Relaxed crystal structures

NdTb2O5 (R-3m), relaxed in r2SCAN:
{"group": "R-3m", "cell": {"a": 3.809, "c": 27.315}, "sites": [["Nd", "3a", 0, 0, 0], ["Tb", "6c", 0, 0, 0.2183], ["O", "3b", 0, 0, 0.5], ["O", "6c", 0, 0, 0.0996], ["O", "6c", 0, 0, 0.2982]]}

NdTb2O5 (C2/m), relaxed in r2SCAN:
{"group": "C2/m", "cell": {"a": 13.722, "b": 3.647, "c": 9.073, "beta": 97.42}, "sites": [["Tb", "4i", 0.1364, 0.5, 0.4815], ["Tb", "4i", 0.1921, 0.5, 0.1403], ["Nd", "4i", 0.4549, 0.5, 0.2147], ["O", "4i", 0.1348, 0, 0.3003], ["O", "4i", 0.3259, 0.5, 0.0187], ["O", "4i", 0.3058, 0.5, 0.3669], ["O", "4i", 0.477, 0, 0.3627], ["O", "4i", 0.02, 0.5, 0.0783]]}

NdTb2O5 (C2/m), relaxed in r2SCAN:
{"group": "C2/m", "cell": {"a": 6.637, "b": 3.708, "c": 18.16, "beta": 93.45}, "sites": [["Nd", "4i", 0.6175, 0, 0.1001], ["Tb", "4i", 0.3151, 0, 0.265], ["Tb", "4i", 0.6519, 0, 0.4213], ["O", "4i", 0.2964, 0, 0.139], ["O", "4i", 0.6377, 0, 0.2329], ["O", "4i", 0.9834, 0, 0.3432], ["O", "4i", 0.3293, 0, 0.4529], ["O", "4i", 0.926, 0, 0.0285]]}

NdTb2O5 (C2/c), relaxed in r2SCAN:
{"group": "C2/c", "cell": {"a": 15.853, "b": 11.009, "c": 12.063, "beta": 109.82}, "sites": [["Nd", "4e", 0, 0.0705, 0.25], ["Nd", "4e", 0, 0.5956, 0.25], ["Nd", "8f", 0.0966, 0.3933, 0.0843], ["Tb", "8f", 0.0821, 0.8816, 0.0743], ["Tb", "8f", 0.8287, 0.3709, 0.07], ["Tb", "8f", 0.8274, 0.8627, 0.1051], ["Tb", "8f", 0.2584, 0.1262, 0.2567], ["O", "8f", 0.9428, 0.9574, 0.071], ["O", "8f", 0.9579, 0.4857, 0.0824], ["O", "8f", 0.203, 0.2329, 0.0852], ["O", "8f", 0.221, 0.5015, 0.071], ["O", "8f", 0.2176, 0.7659, 0.1005], ["O", "8f", 0.1368, 0.002, 0.2279], ["O", "8f", 0.1474, 0.4835, 0.2642], ["O", "8f", 0.1022, 0.7446, 0.236], ["O", "8f", 0.929, 0.2229, 0.1087], ["O", "8f", 1.0178, 0.2103, 0.0969]]}

Tb2O3 (C2/c), relaxed in r2SCAN:
{"group": "C2/c", "cell": {"a": 15.348, "b": 10.531, "c": 12.033, "beta": 109.65}, "sites": [["Tb", "4e", 0, 0.0922, 0.25], ["Tb", "4e", 0, 0.6032, 0.25], ["Tb", "8f", 0.0863, 0.3835, 0.0863], ["Tb", "8f", 0.0821, 0.8866, 0.0776], ["Tb", "8f", 0.8449, 0.3639, 0.0709], ["Tb", "8f", 0.8235, 0.8687, 0.1008], ["Tb", "8f", 0.2659, 0.1275, 0.261], ["O", "8f", 0.9432, 0.9676, 0.074], ["O", "8f", 0.9621, 0.5133, 0.0817], ["O", "8f", 0.1977, 0.2301, 0.0835], ["O", "8f", 0.2103, 0.5044, 0.0733], ["O", "8f", 0.2154, 0.7761, 0.0949], ["O", "8f", 0.1316, 0.0205, 0.2322], ["O", "8f", 0.1388, 0.4738, 0.2619], ["O", "8f", 0.1038, 0.749, 0.2403], ["O", "8f", 0.9726, 0.2405, 0.0972]]}

NdTb2O5 (C2/m), relaxed in r2SCAN:
{"group": "C2/m", "cell": {"a": 13.405, "b": 3.837, "c": 9.214, "beta": 106.69}, "sites": [["Nd", "4i", 0.1453, 0.5, 0.5288], ["Tb", "4i", 0.1906, 0.5, 0.1246], ["Tb", "4i", 0.4696, 0.5, 0.219], ["O", "4i", 0.1573, 0, 0.3412], ["O", "4i", 0.3289, 0.5, 0.0053], ["O", "4i", 0.3302, 0.5, 0.3172], ["O", "4i", 0.485, 0, 0.3471], ["O", "4i", 0.0072, 0.5, 0.0825]]}

NdTb2O5 (P-1), relaxed in r2SCAN:
{"group": "P-1", "cell": {"a": 6.435, "b": 6.659, "c": 7.375, "alpha": 88.6, "beta": 120.04, "gamma": 119.49}, "sites": [["Nd", "2i", 0.4905, 0.082, 0.2507], ["Tb", "2i", 0.159, 0.4308, 0.2621], ["Tb", "2i", 0.8143, 0.7528, 0.2637], ["O", "2i", 0.9169, 0.1262, 0.3661], ["O", "2i", 0.5607, 0.4497, 0.3543], ["O", "2i", 0.2181, 0.7799, 0.3498], ["O", "2i", 0.3351, 0.6725, 0.0099], ["O", "2i", 0.9704, 0.0281, 0.077]]}

NdTb2O5 (C2/m), relaxed in r2SCAN:
{"group": "C2/m", "cell": {"a": 19.669, "b": 3.791, "c": 6.054, "beta": 92.79}, "sites": [["Nd", "4i", 0.7771, 0, 0.2485], ["Tb", "4i", 0.1092, 0, 0.2411], ["Tb", "4i", 0.9382, 0.5, 0.2819], ["O", "4i", 0.8882, 0, 0.3835], ["O", "4i", 0.0531, 0.5, 0.3339], ["O", "4i", 0.2191, 0, 0.3474], ["O", "4i", 0.1644, 0.5, 0.9829], ["O", "4i", 0.9698, 0, 0.0668]]}

NdTb2O5 (C2/m), relaxed in r2SCAN:
{"group": "C2/m", "cell": {"a": 13.468, "b": 3.804, "c": 18.32, "beta": 105.96}, "sites": [["Nd", "4i", 0.3609, 0.5, 0.9723], ["Nd", "4i", 0.5256, 0, 0.1616], ["Tb", "4i", 0.6921, 0.5, 0.3281], ["Tb", "4i", 0.8595, 0, 0.4845], ["Tb", "4i", 0.025, 0.5, 0.6421], ["Tb", "4i", 0.1945, 0, 0.796], ["O", "4i", 0.3339, 0, 0.8962], ["O", "4i", 0.4997, 0.5, 0.0839], ["O", "4i", 0.6752, 0, 0.2608], ["O", "4i", 0.8418, 0.5, 0.4199], ["O", "4i", 0.0077, 0, 0.5764], ["O", "4i", 0.1747, 0.5, 0.73], ["O", "4i", 0.5008, 0.5, 0.2626], ["O", "4i", 0.6671, 0, 0.4202], ["O", "4i", 0.3273, 0, 0.05], ["O", "4i", 0.3378, 0, 0.132]]}

NdTb2O5 (C2/m), relaxed in r2SCAN:
{"group": "C2/m", "cell": {"a": 6.465, "b": 3.836, "c": 18.107, "beta": 93.59}, "sites": [["Nd", "4i", 0.2763, 0, 0.1006], ["Tb", "4i", 0.6427, 0, 0.2658], ["Tb", "4i", 0.3182, 0, 0.4214], ["O", "4i", 0.622, 0, 0.1377], ["O", "4i", 0.2991, 0, 0.2346], ["O", "4i", 0.98, 0, 0.3437], ["O", "4i", 0.6617, 0, 0.4528], ["O", "4i", 0.9171, 0, 0.0263]]}

NdTb2O5 (Cm), relaxed in r2SCAN:
{"group": "Cm", "cell": {"a": 19.411, "b": 3.834, "c": 8.592, "beta": 134.62}, "sites": [["Nd", "2a", 0.977, 0, 0.257], ["Tb", "2a", 0.0234, 0, 0.749], ["Tb", "2a", 0.6595, 0, 0.2766], ["Tb", "2a", 0.3527, 0, 0.7392], ["Tb", "2a", 0.3152, 0, 0.2635], ["Nd", "2a", 0.6939, 0, 0.7627], ["O", "2a", 0.2431, 0, 0.377], ["O", "2a", 0.7707, 0, 0.6459], ["O", "2a", 0.5655, 0, 0.347], ["O", "2a", 0.4459, 0, 0.6675], ["O", "2a", 0.8985, 0, 0.3696], ["O", "2a", 0.1013, 0, 0.6494], ["O", "2a", 0.3309, 0, 0.0041], ["O", "2a", 0.6825, 0, 0.0314], ["O", "2a", 0.0586, 0, 0.0724], ["O", "2a", 0.9537, 0, 0.9347]]}

NdTb2O5 (P2/m), relaxed in r2SCAN:
{"group": "P2/m", "cell": {"a": 19.635, "b": 3.797, "c": 6.058, "beta": 92.95}, "sites": [["Nd", "2m", 0.6132, 0, 0.2635], ["Nd", "2n", 0.4426, 0.5, 0.2384], ["Tb", "2m", 0.2734, 0, 0.2241], ["Tb", "2m", 0.943, 0, 0.2545], ["Tb", "2n", 0.1016, 0.5, 0.264], ["Tb", "2n", 0.7735, 0.5, 0.2997], ["O", "2m", 0.0515, 0, 0.3644], ["O", "2m", 0.7241, 0, 0.4007], ["O", "2n", 0.2175, 0.5, 0.3167], ["O", "2n", 0.8886, 0.5, 0.3519], ["O", "2m", 0.3837, 0, 0.3299], ["O", "2n", 0.556, 0.5, 0.3665], ["O", "1b", 0, 0.5, 0], ["O", "1d", 0.5, 0, 0], ["O", "2n", 0.3289, 0.5, 0.9656], ["O", "2m", 0.135, 0, 0.0535], ["O", "2m", 0.1944, 0, 0.9151]]}

Nd2Tb4O9 (C2/m), relaxed in r2SCAN:
{"group": "C2/m", "cell": {"a": 14.206, "b": 3.564, "c": 8.811, "beta": 100.49}, "sites": [["Tb", "4i", 0.1342, 0.5, 0.4892], ["Nd", "4i", 0.1888, 0.5, 0.1394], ["Tb", "4i", 0.4676, 0.5, 0.1898], ["O", "4i", 0.1253, 0, 0.2882], ["O", "4i", 0.3277, 0.5, 0.0352], ["O", "4i", 0.2952, 0.5, 0.3831], ["O", "4i", 0.4703, 0, 0.3429], ["O", "2b", 0, 0.5, 0]]}

Nd2Tb4O9 (P2/m), relaxed in r2SCAN:
{"group": "P2/m", "cell": {"a": 19.461, "b": 3.743, "c": 5.895, "beta": 90.01}, "sites": [["Nd", "2m", 0.62, 0, 0.2541], ["Nd", "2n", 0.4436, 0.5, 0.2422], ["Tb", "2m", 0.2687, 0, 0.2387], ["Tb", "2m", 0.9447, 0, 0.2528], ["Tb", "2n", 0.1062, 0.5, 0.2441], ["Tb", "2n", 0.7837, 0.5, 0.2604], ["O", "2m", 0.0545, 0, 0.3517], ["O", "2m", 0.7321, 0, 0.3715], ["O", "2n", 0.2162, 0.5, 0.3427], ["O", "2n", 0.8932, 0.5, 0.361], ["O", "2m", 0.38, 0, 0.3376], ["O", "2n", 0.5575, 0.5, 0.3576], ["O", "1b", 0, 0.5, 0], ["O", "1d", 0.5, 0, 0], ["O", "2n", 0.3215, 0.5, -0.0198], ["O", "2m", 0.1617, 0, -0.009]]}

NdTb2O5 (P2/m), relaxed in r2SCAN:
{"group": "P2/m", "cell": {"a": 6.529, "b": 3.813, "c": 18.186, "beta": 93.4}, "sites": [["Nd", "2m", 0.3439, 0, 0.0822], ["Nd", "2n", 0.8438, 0.5, 0.0854], ["Tb", "2m", 0.3336, 0, 0.4168], ["Tb", "2m", 0.6963, 0, 0.2498], ["Tb", "2n", 0.8126, 0.5, 0.4259], ["Tb", "2n", 0.212, 0.5, 0.2462], ["O", "1a", 0, 0, 0], ["O", "1e", 0.5, 0.5, 0], ["O", "2m", 0.6864, 0, 0.1211], ["O", "2n", 0.1846, 0.5, 0.1205], ["O", "2m", 0.6596, 0, 0.4571], ["O", "2m", 0.3686, 0, 0.2134], ["O", "2n", 0.1625, 0.5, 0.4465], ["O", "2n", 0.8594, 0.5, 0.2213], ["O", "2n", 0.5071, 0.5, 0.3366], ["O", "2m", 0.9178, 0, 0.3562], ["O", "2m", 0.0999, 0, 0.3124]]}

NdTb2O5 (P21/c), relaxed in r2SCAN:
{"group": "P2_1/c", "cell": {"a": 8.851, "b": 11.339, "c": 10.041, "beta": 106.58}, "sites": [["Nd", "4e", 0.0342, 0.0176, 0.2432], ["Nd", "4e", 0.3356, 0.7402, 0.3334], ["Tb", "4e", 0.0072, 0.2233, 0.5167], ["Tb", "4e", 0.2902, 0.0012, 0.5937], ["Tb", "4e", 0.3356, 0.2468, 0.8153], ["Tb", "4e", 0.3801, 0.003, 0.1167], ["O", "4e", 0.1445, 0.6284, 0.1796], ["O", "4e", 0.1532, 0.118, 0.7029], ["O", "4e", 0.1609, 0.6248, 0.611], ["O", "4e", 0.1673, 0.6122, 0.4644], ["O", "4e", 0.1803, 0.6197, 0.9076], ["O", "4e", 0.1853, 0.1348, 0.1286], ["O", "4e", 0.1898, 0.14, 0.4237], ["O", "4e", 0.4821, 0.6242, 0.2066], ["O", "4e", 0.485, 0.1289, 0.9932], ["O", "4e", 0.4886, 0.1235, 0.7098]]}

NdTb2O5 (P2/m), relaxed in r2SCAN+rVV10:
{"group": "P2/m", "cell": {"a": 19.591, "b": 3.789, "c": 6.02, "beta": 92.89}, "sites": [["Nd", "2m", 0.6133, 0, 0.2628], ["Nd", "2n", 0.4427, 0.5, 0.2376], ["Tb", "2m", 0.2735, 0, 0.2227], ["Tb", "2m", 0.9432, 0, 0.2531], ["Tb", "2n", 0.1017, 0.5, 0.2643], ["Tb", "2n", 0.7737, 0.5, 0.2996], ["O", "2m", 0.0516, 0, 0.3646], ["O", "2m", 0.7241, 0, 0.4007], ["O", "2n", 0.2175, 0.5, 0.3157], ["O", "2n", 0.8887, 0.5, 0.3506], ["O", "2m", 0.3838, 0, 0.3298], ["O", "2n", 0.556, 0.5, 0.366], ["O", "1b", 0, 0.5, 0], ["O", "1d", 0.5, 0, 0], ["O", "2n", 0.3286, 0.5, 0.9666], ["O", "2m", 0.1352, 0, 0.0549], ["O", "2m", 0.1941, 0, 0.9138]]}

NdTb2O5 (P21/c), relaxed in r2SCAN+rVV10:
{"group": "P2_1/c", "cell": {"a": 8.838, "b": 11.32, "c": 9.954, "beta": 106.52}, "sites": [["Nd", "4e", 0.033, 0.0171, 0.241], ["Nd", "4e", 0.3357, 0.7403, 0.3338], ["Tb", "4e", 0.0067, 0.2229, 0.5161], ["Tb", "4e", 0.2899, 0.0012, 0.5927], ["Tb", "4e", 0.3352, 0.2467, 0.8157], ["Tb", "4e", 0.3806, 0.0027, 0.1174], ["O", "4e", 0.145, 0.6279, 0.1801], ["O", "4e", 0.153, 0.1181, 0.7034], ["O", "4e", 0.1631, 0.6259, 0.6128], ["O", "4e", 0.1686, 0.6134, 0.4647], ["O", "4e", 0.1796, 0.6197, 0.9065], ["O", "4e", 0.1847, 0.1344, 0.1257], ["O", "4e", 0.1886, 0.1395, 0.4222], ["O", "4e", 0.4822, 0.6243, 0.2051], ["O", "4e", 0.4847, 0.1286, 0.9928], ["O", "4e", 0.4876, 0.1237, 0.7081]]}
